Relaxed structures from a DFT study of Ga on Ru's site at the basal ⟨a⟩ edge dislocation in Ru (P63/mmc)

They can include metastable forms and reference structures, such as a clean host or a free molecule. Learned potentials proposed many of the starting structures, and made any amorphous part.

The defect in the dipole's cell (GaRu743), relaxed in PBEsol with the first 500 atoms held:
744
Lattice="41.8698 0 0 0.0729 25.5336 2.3305 0 0 9.3219" pbc="T T T"
Ru 9.901 5.577 0.554
Ru 15.733 1.311 0.733
Ru 7.262 1.406 0.698
Ru 10.095 1.443 0.69
Ru 12.938 1.419 0.696
Ru 16.022 5.474 0.738
Ru 13.245 5.621 0.669
Ru 26.88 0.746 0.822
Ru 29.653 0.678 0.839
Ru 24.102 0.865 0.804
Ru 21.319 1.009 0.784
Ru 18.534 1.159 0.763
Ru 26.981 4.971 0.786
Ru 24.264 5.072 0.781
Ru 21.541 5.201 0.775
Ru 18.815 5.339 0.767
Ru 8.628 3.496 1.405
Ru 11.547 3.532 1.365
Ru 31.076 15.544 1.428
Ru 28.512 15.559 1.446
Ru 20.036 3.173 1.536
Ru 17.249 3.324 1.504
Ru 14.428 3.473 1.461
Ru 25.691 7.139 1.548
Ru 28.376 7.061 1.546
Ru 28.44 11.312 1.517
Ru 25.809 11.398 1.529
Ru 23.187 11.537 1.545
Ru 25.926 15.669 1.498
Ru 23.345 15.846 1.531
Ru 28.304 2.821 1.577
Ru 25.554 2.906 1.566
Ru 22.799 3.031 1.552
Ru 23.013 7.254 1.551
Ru 20.35 7.39 1.56
Ru 17.712 7.539 1.58
Ru 15.136 7.723 1.636
Ru 20.576 11.691 1.563
Ru 17.971 11.848 1.583
Ru 15.368 11.998 1.605
Ru 7.533 12.089 1.621
Ru 10.146 12.115 1.636
Ru 12.755 12.094 1.623
Ru 20.738 16.004 1.55
Ru 18.112 16.15 1.561
Ru 4.835 16.262 1.568
Ru 7.493 16.35 1.574
Ru 15.468 16.273 1.569
Ru 10.153 16.38 1.577
Ru 12.812 16.356 1.575
Ru 12.62 7.874 1.74
Ru 10.159 7.818 1.769
Ru 11.422 5.6 2.842
Ru 8.68 5.588 2.918
Ru 28.592 17.646 2.932
Ru 31.086 17.719 2.886
Ru 33.555 17.657 2.933
Ru 8.665 1.425 3.028
Ru 11.523 1.447 3.008
Ru 14.332 1.374 3.049
Ru 28.467 13.443 3.032
Ru 26.085 17.808 3.018
Ru 36.075 17.835 3.034
Ru 25.491 0.802 3.143
Ru 22.711 0.936 3.125
Ru 19.927 1.083 3.104
Ru 17.135 1.235 3.081
Ru 28.34 4.937 3.118
Ru 25.622 5.018 3.114
Ru 22.904 5.135 3.109
Ru 20.179 5.269 3.102
Ru 17.424 5.408 3.087
Ru 14.637 5.551 3.055
Ru 28.409 9.181 3.082
Ru 25.753 9.265 3.088
Ru 23.11 9.389 3.096
Ru 20.483 9.535 3.108
Ru 17.877 9.694 3.126
Ru 25.853 13.541 3.052
Ru 23.251 13.691 3.074
Ru 20.646 13.848 3.094
Ru 18.035 14.002 3.112
Ru 15.413 14.139 3.127
Ru 7.516 14.218 3.138
Ru 12.781 14.225 3.141
Ru 10.149 14.255 3.145
Ru 23.505 17.998 3.076
Ru 38.666 18.003 3.083
Ru 20.871 18.149 3.099
Ru 41.309 18.143 3.099
Ru 2.106 18.274 3.105
Ru 18.208 18.285 3.106
Ru 4.784 18.389 3.108
Ru 15.529 18.399 3.109
Ru 7.47 18.469 3.11
Ru 10.157 18.503 3.111
Ru 12.845 18.476 3.11
Ru 23.964 22.217 3.147
Ru 21.185 22.365 3.122
Ru 1.918 22.499 3.104
Ru 18.419 22.509 3.104
Ru 4.67 22.621 3.091
Ru 15.664 22.633 3.09
Ru 7.418 22.709 3.08
Ru 10.166 22.745 3.076
Ru 12.916 22.717 3.08
Ru 28.269 0.706 3.165
Ru 15.295 9.866 3.158
Ru 7.577 9.971 3.202
Ru 10.145 9.992 3.228
Ru 12.716 9.982 3.209
Ru 26.804 22.048 3.212
Ru 35.439 22.073 3.187
Ru 29.651 22.044 3.258
Ru 32.563 22.01 3.283
Ru 10.095 3.496 3.707
Ru 12.965 3.523 3.729
Ru 15.847 3.402 3.819
Ru 7.219 3.535 3.766
Ru 29.798 15.538 3.765
Ru 32.359 15.541 3.765
Ru 27.219 15.601 3.803
Ru 24.638 15.758 3.849
Ru 6.004 24.78 3.836
Ru 14.339 24.794 3.835
Ru 8.776 24.852 3.818
Ru 11.563 24.857 3.816
Ru 26.929 2.857 3.902
Ru 24.178 2.965 3.89
Ru 21.42 3.101 3.875
Ru 18.645 3.248 3.851
Ru 27.032 7.095 3.877
Ru 24.351 7.192 3.88
Ru 21.679 7.32 3.885
Ru 19.028 7.463 3.896
Ru 16.419 7.627 3.931
Ru 27.124 11.348 3.852
Ru 24.496 11.463 3.868
Ru 21.881 11.614 3.884
Ru 19.273 11.769 3.903
Ru 16.671 11.926 3.925
Ru 14.065 12.057 3.946
Ru 22.046 15.927 3.871
Ru 19.427 16.079 3.886
Ru 3.511 16.205 3.895
Ru 16.792 16.215 3.895
Ru 6.163 16.311 3.901
Ru 14.141 16.321 3.902
Ru 8.823 16.374 3.906
Ru 11.482 16.376 3.906
Ru 25.163 20.055 3.914
Ru 37.018 20.067 3.911
Ru 22.414 20.2 3.89
Ru 39.795 20.197 3.889
Ru 0.649 20.329 3.881
Ru 19.677 20.339 3.882
Ru 3.369 20.455 3.876
Ru 16.955 20.466 3.876
Ru 6.086 20.557 3.871
Ru 8.803 20.618 3.868
Ru 11.521 20.618 3.868
Ru 14.239 20.567 3.871
Ru 25.485 24.225 3.919
Ru 22.684 24.381 3.895
Ru 19.899 24.53 3.872
Ru 17.116 24.674 3.852
Ru 13.884 7.835 4.021
Ru 8.841 12.116 3.961
Ru 11.449 12.112 3.962
Ru 34.244 19.921 3.964
Ru 28.156 19.956 4.011
Ru 28.278 24.123 3.964
Ru 31.118 24.094 3.968
Ru 8.9 7.882 4.086
Ru 11.399 7.853 4.086
Ru 30.942 19.965 4.109
Ru 10.269 5.571 5.209
Ru 29.826 17.681 5.232
Ru 32.326 17.655 5.23
Ru 13.051 5.58 5.301
Ru 27.34 17.704 5.299
Ru 34.816 17.721 5.333
Ru 21.319 1.009 5.445
Ru 18.533 1.158 5.423
Ru 15.732 1.314 5.398
Ru 7.263 1.408 5.362
Ru 10.099 1.441 5.35
Ru 12.938 1.415 5.354
Ru 26.981 4.971 5.446
Ru 24.264 5.072 5.442
Ru 21.542 5.2 5.436
Ru 18.805 5.34 5.428
Ru 16.055 5.485 5.403
Ru 27.08 9.217 5.416
Ru 24.429 9.324 5.422
Ru 21.794 9.461 5.431
Ru 19.177 9.613 5.447
Ru 29.773 13.424 5.356
Ru 27.157 13.481 5.372
Ru 24.552 13.614 5.393
Ru 21.949 13.77 5.415
Ru 19.341 13.926 5.434
Ru 24.804 17.913 5.388
Ru 37.364 17.922 5.394
Ru 22.193 18.076 5.422
Ru 39.986 18.074 5.423
Ru 0.77 18.21 5.434
Ru 19.542 18.219 5.433
Ru 3.444 18.335 5.437
Ru 16.87 18.346 5.438
Ru 6.126 18.435 5.439
Ru 14.188 18.442 5.44
Ru 8.813 18.493 5.441
Ru 11.502 18.498 5.441
Ru 0.54 22.431 5.442
Ru 19.799 22.439 5.442
Ru 3.295 22.563 5.428
Ru 17.041 22.574 5.428
Ru 6.044 22.671 5.416
Ru 8.793 22.734 5.408
Ru 11.54 22.739 5.406
Ru 14.29 22.681 5.415
Ru 26.879 0.745 5.482
Ru 29.655 0.68 5.501
Ru 24.102 0.865 5.465
Ru 16.585 9.782 5.469
Ru 14.003 9.938 5.516
Ru 16.725 14.076 5.45
Ru 6.198 14.183 5.463
Ru 8.833 14.246 5.474
Ru 14.098 14.19 5.466
Ru 11.465 14.251 5.474
Ru 25.371 22.137 5.498
Ru 36.843 22.145 5.501
Ru 22.573 22.291 5.466
Ru 8.864 9.995 5.552
Ru 11.425 9.997 5.553
Ru 28.251 22.013 5.587
Ru 31.119 22.04 5.611
Ru 33.997 21.997 5.553
Ru 8.654 3.524 6.037
Ru 11.563 3.492 6.06
Ru 14.411 3.491 6.104
Ru 31.078 15.544 6.089
Ru 28.507 15.555 6.109
Ru 10.173 24.868 6.145
Ru 28.303 2.821 6.237
Ru 25.555 2.905 6.227
Ru 22.8 3.03 6.213
Ru 20.034 3.174 6.195
Ru 17.253 3.323 6.17
Ru 25.691 7.139 6.209
Ru 28.375 7.061 6.207
Ru 23.013 7.254 6.212
Ru 20.35 7.39 6.219
Ru 17.717 7.541 6.242
Ru 28.44 11.312 6.177
Ru 25.809 11.4 6.19
Ru 23.187 11.538 6.206
Ru 20.576 11.691 6.224
Ru 17.971 11.849 6.244
Ru 25.928 15.674 6.16
Ru 23.345 15.846 6.192
Ru 20.739 16.005 6.21
Ru 18.112 16.15 6.222
Ru 4.835 16.262 6.229
Ru 7.493 16.349 6.235
Ru 15.468 16.273 6.23
Ru 10.152 16.38 6.238
Ru 12.812 16.356 6.235
Ru 23.795 20.131 6.23
Ru 38.414 20.13 6.224
Ru 21.04 20.27 6.215
Ru 41.158 20.264 6.215
Ru 2.01 20.394 6.209
Ru 18.316 20.404 6.209
Ru 4.727 20.509 6.204
Ru 15.597 20.52 6.204
Ru 7.445 20.594 6.2
Ru 10.162 20.626 6.198
Ru 12.879 20.6 6.2
Ru 24.083 24.305 6.236
Ru 21.291 24.456 6.213
Ru 18.507 24.604 6.193
Ru 4.617 24.726 6.174
Ru 15.727 24.736 6.174
Ru 7.388 24.823 6.159
Ru 12.949 24.831 6.153
Ru 15.139 7.734 6.302
Ru 15.369 11.998 6.266
Ru 7.533 12.088 6.28
Ru 10.145 12.115 6.297
Ru 12.755 12.094 6.286
Ru 26.579 19.988 6.261
Ru 35.618 19.996 6.271
Ru 29.694 24.09 6.309
Ru 32.552 24.109 6.29
Ru 26.886 24.164 6.268
Ru 10.139 7.82 6.431
Ru 12.633 7.89 6.387
Ru 32.526 19.946 6.404
Ru 29.79 19.934 6.478
Ru 8.727 5.606 7.514
Ru 31.066 17.72 7.548
Ru 11.46 5.591 7.553
Ru 33.562 17.645 7.607
Ru 28.604 17.662 7.579
Ru 17.135 1.237 7.741
Ru 8.673 1.441 7.674
Ru 11.529 1.432 7.689
Ru 14.325 1.382 7.705
Ru 14.614 5.551 7.693
Ru 28.409 9.181 7.743
Ru 25.753 9.266 7.749
Ru 28.466 13.443 7.695
Ru 25.854 13.541 7.713
Ru 23.251 13.691 7.735
Ru 26.087 17.817 7.684
Ru 36.074 17.832 7.694
Ru 23.509 18.001 7.739
Ru 38.669 18.001 7.742
Ru 7.418 22.709 7.742
Ru 10.167 22.744 7.737
Ru 12.915 22.716 7.74
Ru 28.265 0.705 7.822
Ru 25.493 0.8 7.807
Ru 22.712 0.935 7.785
Ru 19.926 1.083 7.765
Ru 28.34 4.937 7.779
Ru 25.622 5.018 7.775
Ru 22.904 5.135 7.77
Ru 20.178 5.269 7.763
Ru 17.427 5.41 7.752
Ru 23.109 9.389 7.757
Ru 20.483 9.535 7.768
Ru 17.878 9.694 7.788
Ru 15.296 9.871 7.82
Ru 20.646 13.849 7.755
Ru 18.035 14.002 7.772
Ru 15.413 14.14 7.789
Ru 7.516 14.219 7.8
Ru 12.781 14.225 7.801
Ru 10.149 14.255 7.806
Ru 20.871 18.149 7.758
Ru 41.309 18.143 7.761
Ru 2.105 18.275 7.767
Ru 18.207 18.285 7.767
Ru 4.785 18.389 7.769
Ru 15.53 18.399 7.77
Ru 7.469 18.47 7.771
Ru 10.158 18.503 7.772
Ru 12.845 18.476 7.771
Ru 23.968 22.215 7.813
Ru 21.182 22.366 7.782
Ru 1.919 22.499 7.765
Ru 18.419 22.508 7.765
Ru 4.671 22.622 7.751
Ru 15.664 22.633 7.752
Ru 7.572 9.978 7.861
Ru 10.147 9.992 7.889
Ru 12.711 9.979 7.872
Ru 32.588 22.04 7.914
Ru 26.789 22.065 7.855
Ru 35.429 22.061 7.863
Ru 29.669 22.006 7.952
Ru 7.233 3.523 8.403
Ru 10.09 3.501 8.373
Ru 12.978 3.547 8.415
Ru 29.799 15.545 8.422
Ru 32.359 15.534 8.429
Ru 21.419 3.101 8.536
Ru 18.647 3.249 8.515
Ru 15.836 3.402 8.469
Ru 27.032 7.094 8.539
Ru 24.351 7.193 8.541
Ru 21.679 7.32 8.545
Ru 27.124 11.346 8.514
Ru 24.496 11.464 8.529
Ru 21.881 11.613 8.545
Ru 27.218 15.601 8.463
Ru 24.641 15.761 8.508
Ru 22.045 15.927 8.533
Ru 19.428 16.078 8.547
Ru 39.789 20.197 8.549
Ru 0.649 20.33 8.542
Ru 19.678 20.338 8.543
Ru 3.37 20.455 8.537
Ru 16.956 20.466 8.537
Ru 6.086 20.557 8.532
Ru 8.803 20.615 8.529
Ru 11.521 20.622 8.529
Ru 14.238 20.566 8.532
Ru 19.899 24.531 8.533
Ru 17.116 24.675 8.513
Ru 6.003 24.781 8.498
Ru 8.778 24.85 8.479
Ru 14.338 24.793 8.495
Ru 11.565 24.858 8.479
Ru 26.929 2.857 8.563
Ru 24.178 2.964 8.551
Ru 19.03 7.463 8.559
Ru 16.42 7.631 8.595
Ru 19.273 11.769 8.564
Ru 16.671 11.928 8.587
Ru 8.841 12.112 8.62
Ru 11.449 12.118 8.625
Ru 14.064 12.053 8.607
Ru 3.511 16.204 8.556
Ru 16.792 16.216 8.557
Ru 6.163 16.312 8.562
Ru 14.141 16.32 8.564
Ru 8.823 16.373 8.567
Ru 11.483 16.377 8.567
Ru 27.972 19.916 8.646
Ru 34.109 19.956 8.64
Ru 25.195 20.064 8.578
Ru 37.046 20.061 8.569
Ru 22.405 20.2 8.551
Ru 28.279 24.119 8.621
Ru 31.122 24.092 8.628
Ru 25.484 24.228 8.584
Ru 22.684 24.38 8.554
Ru 13.888 7.837 8.66
Ru 8.905 7.877 8.739
Ru 11.405 7.865 8.753
Ru 31.312 19.96 8.766
Ru 29.821 17.669 9.887
Ru 32.321 17.66 9.899
Ru 29.773 13.418 10.015
Ru 27.158 13.485 10.033
Ru 27.336 17.702 9.981
Ru 34.813 17.72 9.978
Ru 24.803 17.91 10.046
Ru 27.08 9.218 10.076
Ru 24.429 9.323 10.083
Ru 21.794 9.461 10.093
Ru 19.177 9.613 10.107
Ru 16.581 9.779 10.133
Ru 24.551 13.611 10.053
Ru 21.949 13.771 10.076
Ru 19.341 13.926 10.095
Ru 16.725 14.075 10.112
Ru 6.198 14.181 10.124
Ru 8.833 14.248 10.134
Ru 11.465 14.249 10.136
Ru 14.098 14.192 10.126
Ru 37.364 17.924 10.055
Ru 22.192 18.076 10.081
Ru 39.985 18.074 10.086
Ru 0.77 18.21 10.094
Ru 19.542 18.219 10.095
Ru 3.444 18.335 10.098
Ru 16.87 18.346 10.099
Ru 6.126 18.434 10.101
Ru 14.188 18.444 10.101
Ru 8.813 18.495 10.102
Ru 11.502 18.497 10.102
Ru 22.571 22.291 10.124
Ru 0.54 22.431 10.102
Ru 19.8 22.439 10.104
Ru 3.295 22.563 10.089
Ru 17.041 22.575 10.089
Ru 6.044 22.671 10.077
Ru 8.793 22.735 10.068
Ru 11.541 22.739 10.069
Ru 14.289 22.68 10.076
Ru 14.004 9.938 10.177
Ru 8.863 10.001 10.21
Ru 11.424 9.991 10.218
Ru 28.238 21.991 10.223
Ru 33.982 22.011 10.238
Ru 25.381 22.137 10.17
Ru 36.852 22.145 10.153
Ru 31.124 22.035 10.268
Ru 4.617 24.724 10.837
Ru 15.725 24.739 10.833
Ru 7.392 24.823 10.816
Ru 12.953 24.833 10.817
Ru 10.167 24.869 10.807
Ru 26.602 19.988 10.945
Ru 35.639 19.993 10.914
Ru 23.791 20.129 10.887
Ru 38.411 20.131 10.888
Ru 21.041 20.27 10.877
Ru 41.159 20.264 10.876
Ru 2.01 20.394 10.87
Ru 18.316 20.404 10.87
Ru 4.728 20.509 10.865
Ru 15.597 20.52 10.865
Ru 7.445 20.593 10.861
Ru 10.162 20.626 10.859
Ru 12.88 20.6 10.861
Ru 26.892 24.157 10.934
Ru 24.082 24.303 10.898
Ru 21.292 24.456 10.874
Ru 18.506 24.604 10.854
Ru 29.687 24.105 10.951
Ru 32.544 24.093 10.967
Ru 29.75 19.946 11.086
Ru 32.478 19.928 11.131
Ru 4.471 1.298 0.74
Ru 4.173 5.471 0.748
Ru 7.104 5.578 0.68
Ru 32.44 0.684 0.838
Ru 35.213 0.75 0.818
Ru 37.987 0.865 0.803
Ru 40.769 1.005 0.784
Ru 1.678 1.149 0.763
Ru 29.698 4.915 0.788
Ru 32.415 4.92 0.787
Ru 35.135 4.976 0.784
Ru 37.848 5.071 0.781
Ru 40.572 5.196 0.776
Ru 1.428 5.335 0.767
Ru 0.192 3.168 1.536
Ru 2.964 3.311 1.513
Ru 5.788 3.47 1.456
Ru 31.063 7.032 1.546
Ru 33.749 7.064 1.547
Ru 36.453 7.145 1.549
Ru 39.115 7.257 1.546
Ru 31.072 11.28 1.511
Ru 33.705 11.315 1.517
Ru 36.338 11.407 1.53
Ru 38.962 11.541 1.546
Ru 33.65 15.555 1.456
Ru 36.231 15.684 1.505
Ru 38.817 15.851 1.535
Ru 41.429 15.998 1.55
Ru 31.051 2.791 1.58
Ru 33.8 2.825 1.575
Ru 36.546 2.908 1.565
Ru 39.299 3.034 1.553
Ru 41.765 7.389 1.557
Ru 2.553 7.531 1.577
Ru 5.148 7.699 1.621
Ru 41.578 11.69 1.56
Ru 2.316 11.838 1.58
Ru 4.921 11.984 1.602
Ru 2.19 16.139 1.56
Ru 7.662 7.888 1.708
Ru 5.598 5.536 3.047
Ru 31.077 13.42 3.021
Ru 33.689 13.446 3.037
Ru 36.6 0.802 3.142
Ru 39.378 0.941 3.123
Ru 0.288 1.076 3.104
Ru 3.071 1.223 3.083
Ru 5.876 1.366 3.051
Ru 31.057 4.91 3.119
Ru 33.774 4.94 3.116
Ru 36.489 5.02 3.111
Ru 39.208 5.137 3.11
Ru 0.064 5.266 3.1
Ru 2.804 5.402 3.093
Ru 31.069 9.156 3.079
Ru 33.728 9.184 3.081
Ru 36.385 9.273 3.086
Ru 39.031 9.392 3.096
Ru 41.662 9.535 3.104
Ru 2.404 9.682 3.122
Ru 36.301 13.552 3.052
Ru 38.905 13.688 3.078
Ru 41.514 13.848 3.093
Ru 2.259 13.991 3.111
Ru 4.883 14.128 3.126
Ru 38.25 22.216 3.148
Ru 41.029 22.361 3.12
Ru 31.045 0.668 3.172
Ru 33.829 0.71 3.158
Ru 4.991 9.849 3.151
Ru 4.374 3.387 3.818
Ru 29.757 11.286 3.843
Ru 32.389 11.289 3.843
Ru 34.941 15.609 3.811
Ru 29.678 2.797 3.911
Ru 32.426 2.8 3.909
Ru 35.173 2.862 3.901
Ru 37.92 2.959 3.884
Ru 40.681 3.093 3.87
Ru 1.574 3.242 3.858
Ru 29.72 7.038 3.876
Ru 32.407 7.041 3.875
Ru 35.096 7.098 3.877
Ru 37.772 7.197 3.858
Ru 40.452 7.323 3.862
Ru 1.233 7.457 3.895
Ru 3.857 7.609 3.921
Ru 35.023 11.349 3.854
Ru 37.652 11.479 3.863
Ru 40.273 11.623 3.879
Ru 1.013 11.761 3.9
Ru 3.618 11.914 3.922
Ru 6.225 12.043 3.942
Ru 37.52 15.776 3.851
Ru 40.12 15.93 3.873
Ru 0.873 16.072 3.886
Ru 36.746 24.235 3.919
Ru 39.541 24.38 3.893
Ru 0.451 24.523 3.873
Ru 3.229 24.663 3.854
Ru 6.406 7.81 3.983
Ru 33.953 24.124 3.956
Ru 40.769 1.005 5.444
Ru 1.679 1.148 5.425
Ru 4.471 1.295 5.398
Ru 29.699 4.918 5.449
Ru 32.416 4.918 5.45
Ru 35.132 4.972 5.444
Ru 37.849 5.042 5.439
Ru 40.573 5.17 5.435
Ru 1.426 5.333 5.427
Ru 4.2 5.465 5.408
Ru 6.973 5.613 5.356
Ru 29.739 9.161 5.411
Ru 32.398 9.159 5.412
Ru 35.059 9.224 5.414
Ru 37.711 9.362 5.421
Ru 40.354 9.503 5.424
Ru 1.102 9.607 5.443
Ru 32.38 13.419 5.356
Ru 34.996 13.492 5.375
Ru 37.604 13.621 5.395
Ru 40.21 13.774 5.415
Ru 0.952 13.921 5.433
Ru 3.57 14.062 5.448
Ru 32.441 0.682 5.499
Ru 35.212 0.749 5.481
Ru 37.988 0.866 5.463
Ru 3.703 9.76 5.466
Ru 6.28 9.925 5.505
Ru 39.644 22.291 5.46
Ru 5.779 3.46 6.131
Ru 33.645 15.562 6.114
Ru 31.052 2.791 6.241
Ru 33.799 2.824 6.237
Ru 36.542 2.902 6.227
Ru 39.3 3.041 6.212
Ru 0.195 3.164 6.199
Ru 2.968 3.313 6.17
Ru 31.062 7.032 6.207
Ru 33.767 7.066 6.206
Ru 36.418 7.14 6.214
Ga 39.114 7.257 6.212
Ru 41.795 7.39 6.225
Ru 2.541 7.531 6.231
Ru 31.072 11.28 6.172
Ru 33.705 11.317 6.178
Ru 36.334 11.412 6.19
Ru 38.961 11.53 6.205
Ru 41.582 11.697 6.222
Ru 2.317 11.838 6.24
Ru 36.231 15.686 6.166
Ru 38.817 15.838 6.194
Ru 41.43 16.002 6.212
Ru 2.19 16.139 6.222
Ru 38.146 24.304 6.234
Ru 40.93 24.449 6.213
Ru 1.84 24.592 6.194
Ru 5.147 7.695 6.281
Ru 4.921 11.984 6.263
Ru 35.34 24.165 6.268
Ru 7.67 7.877 6.381
Ru 3.072 1.222 7.744
Ru 5.872 1.363 7.714
Ru 5.576 5.539 7.726
Ru 31.069 9.156 7.739
Ru 33.729 9.186 7.744
Ru 36.387 9.268 7.748
Ru 31.076 13.42 7.682
Ru 33.688 13.445 7.696
Ru 36.301 13.542 7.714
Ru 38.905 13.697 7.737
Ru 31.05 0.667 7.832
Ru 33.825 0.71 7.823
Ru 36.601 0.812 7.801
Ru 39.378 0.936 7.785
Ru 0.286 1.083 7.764
Ru 31.058 4.91 7.779
Ru 33.775 4.939 7.779
Ru 36.492 5.022 7.773
Ru 39.211 5.106 7.773
Ru 0.059 5.269 7.764
Ru 2.807 5.401 7.753
Ru 39.029 9.432 7.759
Ru 41.661 9.531 7.767
Ru 2.404 9.685 7.784
Ru 4.991 9.846 7.811
Ru 41.513 13.838 7.756
Ru 2.259 13.991 7.771
Ru 4.883 14.127 7.787
Ru 38.255 22.218 7.805
Ru 41.028 22.357 7.781
Ru 40.682 3.093 8.539
Ru 1.575 3.243 8.515
Ru 4.365 3.387 8.487
Ru 29.72 7.039 8.537
Ru 32.407 7.04 8.536
Ru 35.093 7.099 8.537
Ru 29.757 11.287 8.503
Ru 32.388 11.287 8.504
Ru 35.024 11.35 8.513
Ru 37.65 11.477 8.533
Ru 40.275 11.623 8.545
Ru 34.94 15.609 8.471
Ru 37.521 15.772 8.513
Ru 40.12 15.93 8.534
Ru 0.872 16.07 8.547
Ru 0.45 24.52 8.534
Ru 3.229 24.663 8.515
Ru 29.678 2.797 8.57
Ru 32.424 2.8 8.57
Ru 35.175 2.864 8.561
Ru 37.919 2.961 8.552
Ru 37.76 7.195 8.553
Ru 40.467 7.324 8.56
Ru 1.238 7.458 8.551
Ru 3.858 7.608 8.583
Ru 1.012 11.76 8.56
Ru 3.618 11.912 8.582
Ru 6.224 12.047 8.604
Ru 33.955 24.127 8.621
Ru 36.746 24.23 8.578
Ru 39.541 24.389 8.554
Ru 6.41 7.811 8.658
Ru 32.38 13.423 10.019
Ru 34.997 13.486 10.035
Ru 29.738 9.159 10.072
Ru 32.398 9.162 10.071
Ru 35.059 9.222 10.076
Ru 37.71 9.334 10.082
Ru 40.349 9.468 10.091
Ru 1.101 9.607 10.103
Ru 3.701 9.763 10.125
Ru 37.603 13.623 10.057
Ru 40.21 13.774 10.078
Ru 0.952 13.919 10.094
Ru 3.57 14.062 10.11
Ru 39.642 22.288 10.123
Ru 6.283 9.923 10.167
Ru 35.346 24.168 10.925
Ru 38.145 24.305 10.895
Ru 40.931 24.448 10.874
Ru 1.839 24.594 10.854
